Relaxed structures from a DFT study of one He atom in porous organosilicate glass (SiCOH) with two methyl groups to three Si (modelled as Si27C18O45H54)

They can include metastable forms, forms that only their symmetry keeps from distorting, and reference structures, such as a clean host or a free molecule. Many lattices were held, and may come from another functional. Learned potentials proposed many of the starting structures, and made any amorphous part.

A cell of the film with one added He (18 C, 54 H, 1 He, 45 O and 27 Si atoms), relaxed in r2SCAN+rVV10:
145
Lattice="12.5733 0.129 0.0919 0.1428 13.7754 0.4231 0.101 0.4051 12.913" pbc="T T T"
C 9.487 1.624 0.21
Si 7.741 1.086 0.323
O 0.266 2.285 0.474
H 9.897 5.377 0.576
Si 1.907 5.961 0.621
O 0.384 8.814 0.749
O 0.356 5.537 0.893
O 6.832 2.259 1.007
H 9.93 1.754 1.201
Si 5.253 2.473 1.32
H 10.495 3.864 1.272
Si 11.443 8.622 1.349
O 2.774 10.672 1.34
O 6.08 11.512 1.3
He 0.364 11.999 1.294
C 10.26 4.907 1.496
O 2.073 0.846 1.704
O 7.785 13.529 1.662
Si 0.644 1.576 1.868
Si 10.077 11.264 1.876
O 4.696 1.076 1.956
H 3.709 6.938 1.992
H 5.356 4.804 2.122
Si 11.751 5.782 2.102
C 2.662 6.66 2.149
O 8.502 11.051 2.137
H 9.452 4.927 2.234
O 10.843 9.871 2.152
Si 7.26 12.115 2.247
O 12.072 0.639 2.336
O 11.434 7.362 2.35
H 2.112 7.562 2.438
C 5.001 3.847 2.516
Si 3.372 0.392 2.559
H 3.934 3.95 2.74
Si 3.015 11.106 2.88
O 10.642 12.341 2.914
O 3.708 12.575 2.907
O 0.746 2.691 3.035
H 2.615 5.956 2.985
H 8.03 2.771 3.129
H 5.03 9.745 3.221
H 5.526 3.644 3.454
O 12.283 5.203 3.532
O 1.565 11.208 3.625
C 4.079 9.88 3.744
H 3.58 8.908 3.804
Si 11.357 13.488 3.762
C 6.798 12.315 4.013
O 10.059 0.583 4.052
O 3.165 0.85 4.097
Si 12.397 3.705 4.123
H 6.014 13.064 4.14
C 8.103 2.632 4.211
O 10.911 3.077 4.199
H 7.335 1.908 4.505
H 6.468 11.378 4.469
H 7.692 12.658 4.548
Si 9.765 2.04 4.707
H 7.874 3.586 4.697
H 4.292 10.212 4.766
O 12.311 12.849 4.895
Si 1 11.724 5.066
O 0.503 3.625 5.491
Si 2.699 0.281 5.553
H 12.296 9.843 5.698
O 2.174 12.582 5.803
O 1.573 1.287 6.141
C 0.49 10.307 6.115
O 9.859 1.897 6.316
H 1.34 9.651 6.325
H 5.109 13.361 6.534
Si 0.907 2.638 6.731
H 4.593 1.133 6.879
C 4.325 13.925 7.051
H 10.33 4.846 7.182
H 12.655 10.777 7.163
H 9.194 12.997 7.236
H 3.012 3.741 7.313
O 12.125 2.357 7.624
Si 10.499 2.457 7.703
C 2.076 3.523 7.839
H 10.799 12.637 7.872
C 9.963 4.196 7.984
H 8.87 4.262 8
H 4.101 13.403 7.982
C 9.735 12.669 8.129
H 1.658 4.477 8.174
H 9.412 11.652 8.377
H 2.316 2.932 8.729
H 2.206 0.303 8.935
O 9.979 1.484 8.889
H 10.337 4.59 8.933
H 0.692 13.648 8.927
H 1.908 12.373 9.149
H 10.398 8.211 9.159
C 1.557 13.341 9.524
Si 9.423 13.805 9.544
H 4.919 1.482 9.565
H 4.612 4.032 9.842
O 7.824 13.994 9.784
H 12.518 3.769 9.879
H 3.482 5.387 10.007
H 4.638 13.535 10.069
C 4.962 0.585 10.19
C 10.156 7.967 10.197
H 9.071 8.04 10.322
H 10.453 6.929 10.379
C 4.211 4.772 10.542
H 11.163 3.323 10.925
C 12.184 3.715 10.919
H 5.035 5.419 10.855
O 10.056 13.224 10.927
H 4.366 0.768 11.09
O 10.561 10.636 11.096
Si 6.831 13.934 11.077
O 12.648 8.973 11.186
H 12.177 4.727 11.339
Si 1.124 13.259 11.307
O 0.551 0.946 11.427
Si 11.02 9.093 11.352
O 2.284 2.928 11.544
H 6.842 9.35 11.486
O 12.459 12.359 11.625
Si 10.873 12.101 11.726
O 6.902 12.425 11.696
O 7.235 1.208 11.761
Si 0.731 2.51 11.807
O 2.288 10.077 11.908
Si 3.45 3.964 12.007
Si 1.23 8.913 12.237
O 4.58 11.298 12.23
O 2.369 12.705 12.2
O 2.001 7.492 12.342
C 6.942 9.724 12.51
H 10.185 1.283 12.588
H 9.664 2.978 12.587
Si 3.032 11.306 12.665
Si 6.143 11.371 12.669
O 4.576 3.146 12.835
H 8.007 9.78 12.756
O 10.671 8.715 12.916
O 2.813 5.074 13.01
H 6.48 8.994 13.184
O 10.423 12.156 13.272

A cell of the film with one added He (18 C, 54 H, 1 He, 45 O and 27 Si atoms), relaxed in r2SCAN+rVV10:
145
Lattice="12.5733 0.129 0.0919 0.1428 13.7754 0.4231 0.101 0.4051 12.913" pbc="T T T"
Si 7.797 1.08 0.328
C 9.553 1.603 0.316
O 2.648 4.596 0.283
O 0.182 2.28 0.518
H 9.833 5.57 0.611
Si 1.89 5.938 0.757
O 0.479 8.833 0.759
O 6.87 2.287 0.919
O 0.305 5.607 0.971
H 9.924 1.782 1.329
Si 5.314 2.513 1.318
H 10.367 4.037 1.324
Si 11.519 8.741 1.345
O 2.851 10.621 1.312
O 6.171 11.439 1.349
C 10.17 5.091 1.537
O 2.229 1.152 1.67
Si 10.097 11.372 1.746
O 7.743 13.556 1.697
Si 0.746 1.734 1.923
H 5.481 4.879 1.977
O 4.809 1.147 2.068
O 10.97 10.055 2.083
Si 11.685 5.918 2.158
H 3.674 6.868 2.181
H 9.356 5.147 2.266
C 2.617 6.615 2.308
O 8.605 11.161 2.316
Si 7.286 12.135 2.316
C 5.132 3.953 2.446
O 11.43 7.514 2.385
O 10.799 12.645 2.426
Si 3.419 0.49 2.546
O 12.393 0.699 2.619
H 2.081 7.529 2.588
H 4.077 4.087 2.707
O 3.634 12.676 2.746
Si 2.997 11.182 2.819
O 0.813 2.946 2.994
H 8.067 2.843 3.057
H 2.531 5.907 3.138
H 5.025 9.901 3.345
H 5.697 3.802 3.369
O 1.504 11.264 3.469
O 12.165 5.338 3.608
Si 11.4 13.503 3.639
C 4.051 10.053 3.819
O 10.068 0.594 3.884
H 3.566 9.076 3.92
O 3.156 0.808 4.11
C 8.139 2.654 4.132
O 10.947 3.075 4.096
Si 12.38 3.82 4.114
C 6.749 12.328 4.062
H 5.829 12.904 4.16
H 7.362 1.926 4.392
Si 9.8 2.033 4.592
H 6.614 11.359 4.55
H 7.548 12.86 4.591
H 7.92 3.588 4.66
H 4.216 10.453 4.825
O 12.049 12.554 4.773
Si 0.876 11.63 4.928
Si 2.549 0.241 5.513
O 0.442 3.7 5.503
H 12.459 9.578 5.496
O 1.939 12.6 5.693
C 0.556 10.131 5.936
O 1.45 1.307 6.042
O 9.925 1.853 6.196
H 1.485 9.594 6.153
H 4.896 13.225 6.618
Si 0.86 2.665 6.7
H 4.353 0.948 7.04
H 12.661 10.522 6.982
H 10.246 4.838 7.085
H 9.083 12.989 7.112
C 4.085 13.771 7.111
H 3.024 3.67 7.262
O 12.094 2.408 7.625
Si 10.464 2.451 7.611
H 10.745 12.684 7.61
C 2.092 3.471 7.801
H 8.772 4.215 7.85
C 9.865 4.173 7.868
C 9.704 12.666 7.952
H 3.775 13.191 7.983
H 1.716 4.428 8.174
H 9.443 11.631 8.197
H 2.326 2.845 8.669
O 9.92 1.468 8.774
H 10.2 4.566 8.832
H 0.417 13.61 9.088
H 10.525 7.992 9.209
H 1.58 12.268 9.176
H 2.13 13.946 9.341
Si 9.456 13.749 9.418
C 1.323 13.249 9.588
H 5.032 1.51 9.698
O 7.874 13.869 9.771
H 12.508 3.674 9.89
H 4.515 4.175 9.943
H 4.738 13.566 10.039
C 5.06 0.559 10.24
H 3.326 5.47 10.179
C 10.271 7.836 10.261
H 9.187 7.93 10.368
H 10.555 6.814 10.531
C 4.094 4.869 10.677
O 10.242 13.16 10.715
H 11.132 3.139 10.858
C 12.125 3.594 10.911
O 10.718 10.569 10.928
He 8.008 4.283 10.961
H 4.892 5.544 10.999
H 4.451 0.669 11.144
O 0.191 8.749 11.119
Si 6.929 13.873 11.097
H 12.03 4.603 11.329
Si 11.137 9.045 11.33
Si 1.085 13.19 11.411
O 0.587 0.888 11.542
H 6.925 9.314 11.508
O 2.23 2.942 11.616
Si 10.874 12.021 11.642
O 7.401 1.162 11.732
O 6.999 12.382 11.752
Si 0.691 2.471 11.862
O 2.399 10.007 11.887
O 12.444 12.305 11.904
Si 3.39 3.965 12.115
O 4.668 11.287 12.238
O 2.419 12.639 12.166
Si 1.333 8.863 12.271
O 2.097 7.446 12.459
C 6.998 9.668 12.542
Si 3.112 11.258 12.64
H 9.775 2.932 12.657
Si 6.225 11.326 12.709
H 10.288 1.24 12.774
H 8.057 9.702 12.819
O 4.554 3.123 12.868
O 10.749 8.818 12.913
O 10.108 12.011 13.063
H 6.504 8.934 13.187

A cell of the film with one added He (18 C, 54 H, 1 He, 45 O and 27 Si atoms), relaxed in r2SCAN+rVV10:
145
Lattice="12.5733 0.129 0.0919 0.1428 13.7754 0.4231 0.101 0.4051 12.913" pbc="T T T"
Si 7.799 1.089 0.328
C 9.555 1.614 0.31
O 2.647 4.598 0.282
O 0.188 2.28 0.515
H 9.829 5.58 0.626
Si 1.894 5.944 0.753
O 0.488 8.839 0.756
O 6.875 2.296 0.923
O 0.309 5.615 0.969
H 9.93 1.791 1.322
Si 5.317 2.517 1.321
H 10.365 4.048 1.337
Si 11.528 8.749 1.343
O 2.857 10.624 1.308
O 6.172 11.448 1.351
C 10.173 5.102 1.55
O 2.235 1.153 1.668
Si 10.103 11.379 1.74
O 7.748 13.564 1.695
Si 0.753 1.736 1.921
H 5.478 4.881 1.989
O 4.814 1.149 2.066
O 10.978 10.063 2.08
Si 11.693 5.927 2.161
H 3.683 6.877 2.167
H 9.364 5.161 2.284
C 2.626 6.623 2.301
O 8.61 11.168 2.307
Si 7.292 12.143 2.314
O 11.444 7.524 2.387
O 10.802 12.654 2.418
Si 3.424 0.491 2.544
C 5.13 3.954 2.453
O 12.399 0.702 2.621
H 2.091 7.536 2.582
H 4.074 4.084 2.713
O 3.641 12.678 2.746
Si 3.002 11.184 2.815
O 0.821 2.95 2.99
H 8.069 2.846 3.058
H 2.546 5.915 3.132
H 5.031 9.905 3.342
H 5.693 3.8 3.377
O 1.508 11.267 3.463
O 12.179 5.344 3.607
Si 11.404 13.507 3.634
C 4.056 10.054 3.815
O 10.074 0.599 3.882
H 3.572 9.077 3.915
O 3.16 0.81 4.108
C 8.145 2.658 4.133
O 10.954 3.082 4.091
Si 12.389 3.824 4.111
C 6.765 12.336 4.063
H 5.849 12.92 4.168
H 7.37 1.929 4.396
Si 9.808 2.039 4.589
H 6.626 11.368 4.552
H 7.572 12.862 4.587
H 7.927 3.592 4.66
H 4.219 10.454 4.822
O 12.049 12.551 4.765
Si 0.878 11.63 4.922
He 9.559 10.189 5.369
Si 2.552 0.241 5.51
O 0.45 3.701 5.501
H 12.48 9.567 5.48
O 1.937 12.602 5.688
C 0.561 10.13 5.928
O 1.455 1.308 6.041
O 9.936 1.86 6.192
H 1.495 9.607 6.158
H 4.899 13.221 6.611
Si 0.868 2.667 6.699
H 4.359 0.942 7.035
H 12.65 10.515 6.967
H 10.248 4.841 7.083
H 9.064 13.002 7.107
C 4.088 13.767 7.106
H 3.033 3.67 7.26
O 12.101 2.413 7.625
Si 10.472 2.455 7.609
H 10.727 12.681 7.594
C 2.1 3.473 7.799
H 8.778 4.216 7.855
C 9.871 4.176 7.869
C 9.689 12.672 7.943
H 3.78 13.187 7.978
H 1.726 4.431 8.172
H 9.42 11.638 8.187
H 2.334 2.847 8.667
O 9.926 1.469 8.769
H 10.21 4.57 8.831
H 0.431 13.617 9.08
H 10.528 7.991 9.212
H 1.593 12.274 9.17
H 2.143 13.953 9.339
Si 9.456 13.752 9.413
C 1.335 13.256 9.583
H 5.033 1.511 9.694
O 7.876 13.878 9.773
H 12.517 3.679 9.888
H 4.518 4.194 9.941
H 4.741 13.567 10.04
C 5.061 0.562 10.239
H 3.325 5.482 10.188
C 10.277 7.834 10.265
H 9.193 7.924 10.376
H 10.565 6.813 10.534
C 4.095 4.88 10.68
O 10.246 13.158 10.704
H 11.14 3.143 10.856
C 12.133 3.598 10.909
O 10.718 10.569 10.925
H 4.89 5.558 11.007
H 4.451 0.674 11.142
O 0.196 8.754 11.116
Si 6.931 13.88 11.099
H 12.039 4.607 11.328
Si 11.141 9.047 11.33
Si 1.092 13.193 11.405
O 0.591 0.891 11.537
H 6.929 9.316 11.518
O 2.238 2.942 11.614
Si 10.879 12.023 11.634
O 7.399 1.173 11.733
O 7.005 12.389 11.756
Si 0.698 2.473 11.86
O 2.407 10.011 11.882
O 12.45 12.306 11.889
Si 3.395 3.968 12.115
O 4.674 11.295 12.235
O 2.423 12.643 12.163
Si 1.34 8.868 12.266
O 2.101 7.45 12.453
C 7 9.673 12.55
Si 3.118 11.263 12.636
H 9.775 2.944 12.652
Si 6.228 11.334 12.711
H 10.287 1.25 12.765
H 8.057 9.704 12.832
O 4.56 3.13 12.87
O 10.756 8.82 12.914
O 10.117 12.017 13.057
H 6.5 8.944 13.196

A cell of the film with one added He (18 C, 54 H, 1 He, 45 O and 27 Si atoms), relaxed in r2SCAN+rVV10:
145
Lattice="12.5733 0.129 0.0919 0.1428 13.7754 0.4231 0.101 0.4051 12.913" pbc="T T T"
C 9.468 1.64 0.145
Si 7.739 1.084 0.349
O 0.335 2.317 0.444
H 10.024 5.316 0.404
H 6.318 8.608 0.434
Si 1.999 6.02 0.56
O 0.353 8.821 0.711
O 0.472 5.527 0.839
O 6.84 2.265 1.036
H 10.687 3.803 1.033
H 9.953 1.794 1.112
Si 5.255 2.469 1.327
C 10.385 4.814 1.309
Si 11.416 8.566 1.277
O 2.699 10.722 1.386
O 6.099 11.566 1.364
O 2.088 0.822 1.695
O 7.84 13.551 1.729
Si 0.645 1.532 1.813
H 3.773 7.05 1.921
Si 10.051 11.21 1.925
O 4.706 1.065 1.956
H 9.556 4.748 2.019
Si 11.817 5.722 1.996
H 5.331 4.804 2.113
C 2.738 6.735 2.086
O 10.748 9.767 2.098
O 12.063 0.563 2.156
O 11.438 7.287 2.251
O 8.49 11.075 2.292
Si 7.266 12.163 2.332
H 2.159 7.617 2.378
C 4.981 3.847 2.513
Si 3.38 0.396 2.573
H 3.911 3.944 2.726
H 2.723 6.029 2.922
Si 2.975 11.126 2.929
O 0.675 2.574 3.047
O 10.767 12.201 2.959
O 3.709 12.576 2.969
H 7.917 2.748 3.225
H 4.973 9.73 3.245
O 12.303 5.139 3.441
H 5.497 3.658 3.458
O 1.535 11.249 3.688
Si 11.388 13.482 3.679
H 3.513 8.903 3.819
C 4.022 9.87 3.769
O 10.042 0.588 3.875
O 3.175 0.899 4.097
Si 12.348 3.66 4.083
C 6.753 12.407 4.079
O 10.835 3.095 4.156
H 6.036 13.225 4.173
C 8.051 2.558 4.294
H 6.317 11.506 4.518
H 7.315 1.803 4.593
Si 9.753 1.984 4.656
H 7.65 12.669 4.652
H 7.831 3.483 4.839
H 4.24 10.187 4.795
He 0.94 7.453 4.867
O 12.369 13.029 4.882
Si 0.989 11.835 5.109
O 0.432 3.601 5.46
Si 2.741 0.34 5.567
H 12.152 10.058 5.811
O 2.201 12.645 5.837
O 1.641 1.352 6.186
O 9.96 1.734 6.245
C 0.393 10.483 6.198
H 1.2 9.777 6.417
H 5.139 13.364 6.531
Si 0.893 2.678 6.73
H 4.691 1.182 6.811
H 10.267 4.742 7.017
C 4.386 13.977 7.037
H 12.599 11.009 7.241
H 2.948 3.882 7.287
H 9.17 12.9 7.306
O 12.136 2.345 7.638
Si 10.506 2.38 7.637
C 2.014 3.652 7.811
H 8.806 4.143 7.825
C 9.9 4.109 7.833
H 10.759 12.512 7.964
H 4.165 13.507 7.996
H 1.56 4.603 8.109
C 9.694 12.583 8.212
H 9.34 11.585 8.49
H 2.266 3.101 8.724
O 9.963 1.443 8.841
H 10.243 4.545 8.776
H 10.459 8.391 9.034
H 0.585 13.501 8.969
H 1.761 12.195 9.241
H 2.271 13.894 9.293
H 4.89 1.392 9.565
C 1.463 13.202 9.552
Si 9.413 13.78 9.581
H 4.763 3.934 9.839
O 7.819 13.98 9.841
H 12.484 3.825 9.859
H 3.678 5.333 9.909
C 10.196 8.089 10.053
H 4.627 13.443 10.113
C 4.941 0.512 10.213
H 10.478 7.039 10.178
H 9.11 8.167 10.163
C 4.37 4.718 10.493
H 5.208 5.35 10.802
C 12.197 3.792 10.914
H 11.172 3.414 10.969
O 10.078 13.269 10.977
H 4.338 0.711 11.106
O 12.681 9.025 11.133
O 10.607 10.695 11.116
Si 6.812 13.892 11.121
O 0.604 1.031 11.347
H 12.219 4.81 11.318
Si 11.051 9.137 11.285
Si 1.111 13.287 11.355
O 2.314 3.03 11.492
H 6.774 9.298 11.636
O 6.91 12.381 11.735
O 7.172 1.167 11.822
Si 0.772 2.585 11.765
Si 10.857 12.142 11.808
O 12.439 12.443 11.838
O 2.27 10.163 11.923
Si 3.532 3.999 11.963
Si 1.236 8.966 12.21
O 2.381 12.779 12.243
O 2.041 7.564 12.296
O 4.569 11.336 12.331
H 10.15 1.299 12.506
H 9.599 2.985 12.502
C 6.891 9.707 12.644
Si 3.01 11.368 12.719
O 4.584 3.131 12.837
O 10.681 8.665 12.818
Si 6.136 11.379 12.754
O 2.955 5.177 12.923
H 7.96 9.743 12.878
O 10.303 12.142 13.32

A cell of the film with one added He (18 C, 54 H, 1 He, 45 O and 27 Si atoms), relaxed in r2SCAN+rVV10:
145
Lattice="12.5733 0.129 0.0919 0.1428 13.7754 0.4231 0.101 0.4051 12.913" pbc="T T T"
Si 7.786 1.093 0.342
C 9.542 1.612 0.323
O 2.637 4.596 0.294
O 0.175 2.267 0.531
H 9.818 5.569 0.632
Si 1.878 5.937 0.768
O 0.468 8.836 0.774
O 6.862 2.297 0.943
O 0.293 5.605 0.979
H 9.92 1.788 1.335
Si 5.304 2.515 1.34
H 10.353 4.037 1.343
O 2.843 10.623 1.325
Si 11.509 8.739 1.36
O 6.16 11.449 1.364
C 10.158 5.091 1.557
O 2.224 1.142 1.682
O 7.735 13.564 1.704
Si 10.089 11.372 1.76
Si 0.743 1.726 1.937
H 5.463 4.878 2.009
O 4.803 1.144 2.082
O 10.954 10.05 2.101
Si 11.677 5.916 2.171
H 3.661 6.867 2.194
H 9.347 5.148 2.288
C 2.604 6.613 2.321
O 8.595 11.169 2.325
Si 7.277 12.145 2.328
O 11.424 7.512 2.4
O 10.796 12.641 2.441
C 5.114 3.95 2.473
Si 3.414 0.484 2.561
O 12.39 0.693 2.639
H 2.067 7.525 2.603
H 4.058 4.08 2.731
Si 2.994 11.177 2.834
O 3.634 12.67 2.767
O 0.813 2.942 3.003
H 8.063 2.84 3.074
H 2.519 5.902 3.148
H 5.676 3.796 3.398
H 5.021 9.892 3.354
O 1.502 11.259 3.486
O 12.162 5.333 3.618
Si 11.397 13.497 3.656
C 4.048 10.043 3.828
O 10.064 0.588 3.9
H 3.562 9.067 3.927
O 3.151 0.806 4.124
C 8.138 2.651 4.149
O 10.947 3.068 4.107
Si 12.38 3.815 4.124
C 6.747 12.342 4.075
H 5.844 12.945 4.177
H 7.362 1.923 4.411
Si 9.8 2.029 4.606
H 6.584 11.375 4.559
H 7.561 12.848 4.607
H 7.921 3.586 4.677
H 4.213 10.44 4.835
O 12.043 12.545 4.789
He 9.163 9.611 4.893
Si 0.873 11.625 4.945
Si 2.546 0.238 5.527
O 0.443 3.697 5.512
H 12.462 9.57 5.511
O 1.933 12.598 5.708
C 0.556 10.125 5.953
O 1.448 1.305 6.058
O 9.926 1.851 6.21
H 1.486 9.592 6.173
H 4.894 13.22 6.626
Si 0.86 2.665 6.712
H 12.657 10.516 6.997
H 4.352 0.941 7.053
H 10.233 4.834 7.098
H 9.059 12.992 7.129
C 4.083 13.765 7.122
H 3.025 3.669 7.274
Si 10.464 2.449 7.625
O 12.094 2.414 7.639
H 10.721 12.677 7.622
C 2.093 3.471 7.812
H 8.764 4.205 7.867
C 9.858 4.168 7.883
C 9.681 12.665 7.967
H 3.776 13.183 7.993
H 1.718 4.43 8.185
H 9.415 11.632 8.213
H 2.326 2.846 8.681
O 9.925 1.464 8.789
H 10.194 4.564 8.846
H 0.414 13.601 9.091
H 10.521 7.99 9.223
H 1.577 12.259 9.185
H 2.127 13.938 9.345
Si 9.445 13.751 9.433
C 1.319 13.242 9.594
H 5.02 1.523 9.702
O 7.865 13.887 9.788
H 12.505 3.679 9.906
H 4.504 4.173 9.955
H 4.728 13.579 10.049
C 5.048 0.574 10.248
H 3.322 5.472 10.198
C 10.264 7.833 10.275
H 9.179 7.926 10.379
H 10.548 6.811 10.544
C 4.088 4.866 10.692
O 10.226 13.156 10.729
H 11.128 3.148 10.874
C 12.123 3.599 10.927
O 10.706 10.565 10.942
H 4.889 5.538 11.014
O 0.182 8.75 11.134
Si 6.915 13.892 11.111
H 4.436 0.688 11.15
H 12.032 4.607 11.347
Si 11.127 9.042 11.345
Si 1.077 13.188 11.417
O 0.576 0.888 11.542
H 6.923 9.333 11.517
O 2.226 2.936 11.631
O 7.383 1.184 11.746
Si 10.865 12.018 11.653
O 6.985 12.402 11.77
Si 0.685 2.467 11.874
O 2.391 10.008 11.901
O 12.436 12.303 11.907
Si 3.383 3.963 12.13
O 2.409 12.64 12.177
Si 1.324 8.866 12.286
O 4.659 11.293 12.251
O 2.087 7.449 12.474
C 6.994 9.683 12.552
H 9.763 2.942 12.666
Si 3.103 11.261 12.653
Si 6.216 11.339 12.722
H 10.273 1.248 12.777
H 8.052 9.719 12.831
O 4.546 3.125 12.889
O 10.739 8.815 12.928
O 10.105 12.008 13.077
H 6.5 8.946 13.194

A cell of the film with one added He (18 C, 54 H, 1 He, 45 O and 27 Si atoms), relaxed in r2SCAN+rVV10:
145
Lattice="12.5733 0.129 0.0919 0.1428 13.7754 0.4231 0.101 0.4051 12.913" pbc="T T T"
Si 7.796 1.097 0.329
C 9.552 1.618 0.313
O 2.639 4.595 0.278
O 0.183 2.268 0.52
H 9.819 5.583 0.623
Si 1.883 5.938 0.754
O 0.481 8.841 0.76
O 6.871 2.301 0.928
O 0.297 5.611 0.964
H 9.928 1.794 1.325
Si 5.312 2.516 1.325
H 10.354 4.048 1.329
Si 11.522 8.747 1.347
O 2.851 10.626 1.309
O 6.175 11.449 1.35
C 10.162 5.102 1.545
O 2.236 1.149 1.671
Si 10.104 11.381 1.744
O 7.745 13.569 1.692
Si 0.754 1.732 1.926
H 5.464 4.879 1.999
O 4.815 1.143 2.065
O 10.97 10.06 2.085
Si 11.683 5.924 2.158
H 3.668 6.86 2.184
H 9.352 5.158 2.279
C 2.61 6.609 2.308
O 8.612 11.176 2.316
Si 7.291 12.148 2.315
O 11.435 7.521 2.388
O 10.811 12.653 2.42
Si 3.426 0.487 2.547
C 5.118 3.949 2.461
O 12.406 0.699 2.636
H 2.075 7.524 2.59
H 4.062 4.075 2.719
Si 3.004 11.178 2.819
O 3.639 12.673 2.753
O 0.823 2.951 2.988
H 8.076 2.844 3.055
H 2.519 5.898 3.135
H 5.035 9.895 3.327
H 5.681 3.795 3.386
O 1.514 11.254 3.476
O 12.169 5.34 3.604
Si 11.409 13.501 3.643
C 4.064 10.044 3.807
O 10.077 0.591 3.889
H 3.58 9.068 3.908
O 3.166 0.809 4.111
C 8.148 2.653 4.129
O 10.957 3.072 4.091
Si 12.388 3.822 4.109
C 6.757 12.341 4.061
H 5.848 12.935 4.164
H 7.372 1.924 4.388
H 6.602 11.372 4.543
Si 9.809 2.033 4.591
H 7.567 12.853 4.594
H 7.928 3.587 4.659
H 4.235 10.441 4.814
O 12.052 12.542 4.771
Si 0.883 11.626 4.932
Si 2.556 0.243 5.513
O 0.451 3.704 5.498
H 12.473 9.574 5.512
O 1.941 12.605 5.692
C 0.568 10.132 5.949
O 1.46 1.314 6.041
O 9.932 1.86 6.195
H 1.498 9.599 6.17
H 4.901 13.222 6.617
Si 0.869 2.671 6.697
He 7.739 9.149 6.85
H 4.36 0.943 7.044
H 12.672 10.528 6.992
H 10.25 4.843 7.091
H 9.065 13 7.112
C 4.09 13.768 7.112
H 3.032 3.679 7.262
O 12.103 2.415 7.622
Si 10.473 2.455 7.61
H 10.727 12.676 7.603
C 2.099 3.479 7.799
H 8.779 4.215 7.857
C 9.872 4.175 7.873
C 9.687 12.67 7.949
H 3.779 13.186 7.981
H 1.721 4.436 8.172
H 9.416 11.639 8.196
H 2.332 2.853 8.667
O 9.934 1.468 8.772
H 10.209 4.566 8.838
H 0.423 13.607 9.079
H 10.527 7.986 9.214
H 1.596 12.274 9.167
H 2.132 13.958 9.334
Si 9.456 13.755 9.417
C 1.331 13.253 9.58
H 5.035 1.528 9.685
O 7.877 13.889 9.775
H 12.514 3.671 9.893
H 4.503 4.168 9.939
H 4.738 13.585 10.037
C 5.06 0.581 10.234
H 3.327 5.471 10.183
C 10.274 7.831 10.267
H 9.189 7.922 10.374
H 10.561 6.81 10.538
C 4.092 4.864 10.676
O 10.243 13.158 10.71
H 11.136 3.141 10.861
C 12.13 3.593 10.914
O 10.711 10.566 10.927
H 4.897 5.533 10.995
H 4.449 0.699 11.136
O 0.191 8.754 11.12
Si 6.927 13.895 11.098
H 12.039 4.602 11.332
Si 11.136 9.044 11.332
Si 1.089 13.188 11.402
O 0.584 0.883 11.537
H 6.941 9.337 11.5
O 2.233 2.932 11.62
Si 10.876 12.02 11.636
O 7.396 1.186 11.734
O 6.994 12.405 11.755
Si 0.693 2.464 11.864
O 2.403 10.009 11.886
O 12.45 12.298 11.887
Si 3.389 3.962 12.117
O 4.672 11.29 12.24
O 2.422 12.64 12.159
Si 1.334 8.868 12.271
O 2.095 7.449 12.46
C 7.013 9.687 12.535
Si 3.115 11.261 12.638
H 9.774 2.948 12.655
Si 6.229 11.34 12.708
H 10.283 1.253 12.769
H 8.072 9.729 12.811
O 4.554 3.128 12.875
O 10.751 8.821 12.917
O 10.118 12.016 13.061
H 6.526 8.947 13.178
